Relaxed crystal structures

TaNi (R-3m), relaxed in r2SCAN:
{"group": "R-3m", "cell": {"a": 4.865, "c": 53.109}, "sites": [["Ta", "3a", 0, 0, 0], ["Ta", "6c", 0, 0, 0.0842], ["Ta", "6c", 0, 0, 0.1721], ["Ta", "6c", 0, 0, 0.2244], ["Ta", "6c", 0, 0, 0.2741], ["Ta", "6c", 0, 0, 0.3276], ["Ta", "6c", 0, 0, 0.4182], ["Ni", "3b", 0, 0, 0.5], ["Ni", "18h", 0.164, 0.836, 0.627], ["Ni", "18h", 0.167, 0.833, 0.1292]]}

Ni2MnTe3 (P21/m), relaxed in r2SCAN:
{"group": "P2_1/m", "cell": {"a": 7.46, "b": 3.844, "c": 10.15, "beta": 105.61}, "sites": [["Ni", "2e", 0.041, 0.25, 0.4283], ["Ni", "2e", 0.5909, 0.25, 0.0845], ["Mn", "2e", 0.2026, 0.25, 0.6969], ["Te", "2e", 0.5661, 0.25, 0.8315], ["Te", "2e", 0.7367, 0.25, 0.5023], ["Te", "2e", 0.9425, 0.25, 0.1711]]}

Ni2MnTe3 (P63/mmc), relaxed in r2SCAN:
{"group": "P6_3/mmc", "cell": {"a": 4.059, "c": 17.39}, "sites": [["Mn", "2a", 0, 0, 0], ["Ni", "4e", 0, 0, 0.1711], ["Te", "2c", "1/3", "2/3", 0.25], ["Te", "4f", "1/3", "2/3", 0.5934]]}

MnCoNiSn (P4/nmm), relaxed in r2SCAN:
{"group": "P4/nmm", "origin": 2, "cell": {"a": 4.276, "c": 5.917}, "sites": [["Co", "2a", 0.75, 0.25, 0], ["Ni", "2b", 0.75, 0.25, 0.5], ["Mn", "2c", 0.25, 0.25, 0.2433], ["Sn", "2c", 0.25, 0.25, 0.7487]]}
